Relaxed structures: Im-3m Na(110) on I4/mcm CuAl2(110)

8 cells of Na(110) on 5 of CuAl2(110), with [001] along [1-10]; the film is strained by +1.2% and +1.2% in the plane and −0.8% along its normal. The learned potential PET-MAD placed the film on the substrate, for up to three pairs of terminations. DFT then relaxed up to 6 Å on each side of the interface, with the rest of the substrate held and the rest of the film rigid, and the same atoms of each slab alone.

The interface (Al60Cu30Na32), relaxed in r2SCAN+rVV10:
122
Lattice="0 8.4711 0 -11.9781 4.2355 0 0 0 35.84" pbc="T T F"
Al -0.008 0.748 6.947
Al -9.588 3.498 6.945
Al -4.796 3.498 6.945
Al -0.005 3.498 6.945
Al -7.195 4.984 6.947
Al -2.404 4.984 6.947
Al -7.192 7.733 6.945
Al -2.401 7.733 6.945
Al -9.591 9.219 6.947
Al -4.8 9.219 6.947
Al -2.4 2.121 8.196
Al -9.587 6.357 8.196
Al -4.796 6.357 8.196
Al -0.004 6.357 8.196
Al -7.191 10.592 8.196
Cu -10.784 4.241 9.081
Cu -8.389 4.24 9.084
Cu -5.992 4.241 9.081
Cu -3.598 4.24 9.084
Cu -1.201 4.241 9.081
Cu -10.784 8.476 9.084
Cu -8.388 8.476 9.081
Cu -5.993 8.476 9.084
Cu -3.597 8.476 9.081
Cu -1.202 8.476 9.084
Al -4.797 2.123 9.784
Al -0.005 2.123 9.784
Al -7.192 6.359 9.784
Al -2.401 6.359 9.784
Al -9.588 10.594 9.784
Al -7.189 3.469 11.177
Al -2.398 3.469 11.177
Al -9.586 5.017 11.18
Al -4.794 5.017 11.18
Al -0.003 5.017 11.18
Al -9.585 7.705 11.177
Al -4.793 7.705 11.177
Al -0.002 7.705 11.177
Al -7.19 9.252 11.18
Al -2.399 9.252 11.18
Al -4.791 2.118 12.504
Al 0 2.118 12.504
Al -7.187 6.353 12.504
Al -2.396 6.353 12.504
Al -9.582 10.589 12.504
Cu -10.777 4.235 13.29
Cu -8.382 4.238 13.29
Cu -5.989 4.236 13.297
Cu -3.597 4.236 13.291
Cu -1.2 4.239 13.29
Cu -10.783 8.477 13.287
Cu -8.385 8.474 13.291
Cu -5.99 8.471 13.292
Cu -3.593 8.468 13.292
Cu -1.196 8.468 13.286
Al -2.395 2.116 14.061
Al -9.582 6.357 14.067
Al -4.791 6.353 14.087
Al 0 6.355 14.092
Al -7.187 10.59 14.08
Al -9.58 3.467 15.397
Al -4.803 3.489 15.425
Al -0.003 3.473 15.394
Al -11.972 4.996 15.396
Al -7.171 4.987 15.42
Al -2.402 5 15.401
Al -7.197 7.701 15.4
Al -2.391 7.706 15.405
Al -9.585 9.233 15.409
Al -4.783 9.241 15.397
Al -2.399 2.107 16.732
Al -9.573 6.367 16.744
Al -4.781 6.333 16.777
Al 0.001 6.356 16.792
Al -7.202 10.598 16.764
Cu -10.761 4.248 17.482
Cu -8.388 4.241 17.503
Cu -3.587 4.226 17.533
Cu -1.212 4.225 17.473
Cu -10.793 8.48 17.526
Cu -8.39 8.482 17.512
Cu -5.99 8.464 17.487
Cu -3.587 8.457 17.504
Cu -1.189 8.468 17.521
Cu -5.993 4.231 17.594
Al -4.798 2.089 18.027
Al -11.976 6.352 18.027
Al -7.181 6.374 18.067
Al -2.387 6.357 18.117
Al -9.591 10.584 18.12
Na -2.359 1.332 19.938
Na -9.664 7.255 19.956
Na -4.778 7.343 20
Na -7.163 9.642 19.99
Na -11.589 12.121 20.088
Na -0.631 4.663 20.163
Na -4.363 4.133 20.302
Na -7.989 4.332 20.292
Na -10.339 9.66 22.933
Na -7.443 7.287 22.99
Na -1.648 7.305 22.978
Na -4.543 9.614 23.03
Na -10.54 5.318 23.14
Na -1.496 3.14 23.203
Na -7.422 3.146 23.374
Na -4.516 5.34 23.398
Na -1.515 1.057 26.163
Na -4.509 3.175 26.163
Na -7.504 5.293 26.163
Na -1.515 5.293 26.163
Na -10.498 7.41 26.163
Na -4.509 7.41 26.163
Na -7.504 9.528 26.163
Na -10.498 11.646 26.163
Na -7.503 3.179 29.094
Na -1.514 3.179 29.094
Na -10.498 5.296 29.094
Na -4.509 5.296 29.094
Na -7.503 7.414 29.094
Na -1.514 7.414 29.094
Na -10.498 9.532 29.094
Na -4.509 9.532 29.094

The strained slab of Im-3m Na(110) alone (Na32), relaxed in r2SCAN+rVV10:
32
Lattice="0 8.4711 0 -11.9781 4.2355 0 0 0 22.4" pbc="T T F"
Na -1.508 1.046 6.735
Na -4.502 3.155 6.724
Na -7.487 5.285 6.727
Na -1.499 5.276 6.736
Na -10.48 7.397 6.737
Na -4.493 7.386 6.732
Na -7.496 9.526 6.728
Na -10.494 11.637 6.736
Na -7.507 3.166 9.673
Na -1.513 3.164 9.679
Na -10.497 5.285 9.681
Na -4.51 5.279 9.675
Na -7.5 7.403 9.674
Na -1.518 7.402 9.674
Na -10.496 9.517 9.677
Na -4.509 9.518 9.674
Na -1.518 1.05 12.654
Na -4.513 3.168 12.654
Na -7.507 5.285 12.654
Na -1.518 5.285 12.654
Na -10.502 7.403 12.654
Na -4.513 7.403 12.654
Na -7.507 9.521 12.654
Na -10.502 11.639 12.654
Na -7.507 3.172 15.585
Na -1.518 3.172 15.585
Na -10.502 5.289 15.585
Na -4.513 5.289 15.585
Na -7.507 7.407 15.585
Na -1.518 7.407 15.585
Na -10.502 9.525 15.585
Na -4.513 9.525 15.585

The interface (Al60Cu30Na32), relaxed in r2SCAN+rVV10:
122
Lattice="0 8.4711 0 -11.9781 4.2355 0 0 0 35.84" pbc="T T F"
Al -4.795 2.121 6.79
Al -0.003 2.121 6.79
Al -7.19 6.357 6.79
Al -2.399 6.357 6.79
Al -9.586 10.592 6.79
Cu -10.781 4.237 7.228
Cu -8.384 4.236 7.225
Cu -5.989 4.237 7.228
Cu -3.593 4.236 7.225
Cu -1.198 4.237 7.228
Cu -10.78 8.471 7.225
Cu -8.385 8.473 7.228
Cu -5.988 8.471 7.225
Cu -3.594 8.473 7.228
Cu -1.197 8.471 7.225
Al -2.396 2.119 7.938
Al -9.583 6.355 7.938
Al -4.792 6.355 7.938
Al 0 6.355 7.938
Al -7.187 10.59 7.938
Al -0.001 0.754 9.33
Al -9.584 3.489 9.329
Al -4.793 3.489 9.329
Al -0.002 3.489 9.329
Al -7.188 4.99 9.33
Al -2.397 4.99 9.33
Al -7.188 7.725 9.329
Al -2.397 7.725 9.329
Al -9.584 9.226 9.33
Al -4.792 9.226 9.33
Al -2.395 2.118 10.664
Al -9.582 6.354 10.664
Al -4.791 6.354 10.664
Al 0 6.354 10.664
Al -7.186 10.589 10.664
Cu -10.78 4.236 11.416
Cu -8.385 4.236 11.416
Cu -5.989 4.236 11.416
Cu -3.593 4.236 11.416
Cu -1.198 4.236 11.416
Cu -10.78 8.471 11.416
Cu -8.385 8.471 11.416
Cu -5.989 8.471 11.416
Cu -3.593 8.471 11.416
Cu -1.198 8.471 11.416
Al -4.791 2.118 12.186
Al 0 2.118 12.186
Al -7.187 6.353 12.186
Al -2.396 6.353 12.186
Al -9.582 10.589 12.186
Al -7.195 3.46 13.525
Al -2.399 3.46 13.53
Al -9.576 5.011 13.524
Al -4.786 5.012 13.521
Al -9.586 7.695 13.527
Al -4.794 7.694 13.522
Al -0.007 7.695 13.522
Al -11.976 9.248 13.522
Al -7.185 9.247 13.526
Al -2.392 9.248 13.529
Al -4.784 2.118 14.888
Al -0.009 2.121 14.888
Al -7.184 6.355 14.893
Al -2.397 6.355 14.899
Al -9.588 10.59 14.893
Cu -10.784 4.228 15.612
Cu -8.386 4.237 15.641
Cu -5.988 4.247 15.611
Cu -3.595 4.254 15.631
Cu -1.2 4.253 15.628
Cu -10.783 8.484 15.619
Cu -8.386 8.472 15.638
Cu -5.987 8.46 15.618
Cu -3.593 8.457 15.626
Cu -1.198 8.456 15.631
Al -2.396 2.119 16.413
Al -9.581 6.356 16.416
Al -7.19 10.589 16.413
Al -4.787 6.355 16.53
Al -0.006 6.354 16.531
Al -0.001 0.774 17.708
Al -4.791 3.465 17.707
Al -11.976 7.704 17.712
Al -4.793 9.243 17.709
Al -9.608 3.51 17.752
Al -7.164 4.965 17.752
Al -2.401 4.96 17.774
Al -7.156 7.747 17.759
Al -2.393 7.752 17.771
Al -9.612 9.201 17.757
Na -2.393 2.123 19.703
Na -9.211 6.362 19.697
Na -7.547 10.598 19.691
Na -5.38 4.649 20.437
Na -5.376 8.095 20.448
Na -11.381 8.868 20.446
Na -11.367 12.316 20.442
Na -2.385 6.366 20.522
Na -8.394 4.247 22.972
Na -8.398 8.498 22.97
Na -5.414 2.134 23.199
Na -2.413 4.168 23.211
Na -11.373 6.365 23.197
Na -2.405 8.571 23.21
Na -5.37 6.37 23.482
Na -11.438 10.604 23.484
Na -2.439 2.135 26.238
Na -11.422 4.253 26.238
Na -5.433 4.253 26.238
Na -8.428 6.37 26.238
Na -2.439 6.37 26.238
Na -11.422 8.488 26.238
Na -5.433 8.488 26.238
Na -8.428 10.606 26.238
Na -5.433 2.139 29.169
Na -8.428 4.257 29.169
Na -2.439 4.257 29.169
Na -11.422 6.374 29.169
Na -5.433 6.374 29.169
Na -8.428 8.492 29.169
Na -2.439 8.492 29.169
Na -11.422 10.61 29.169
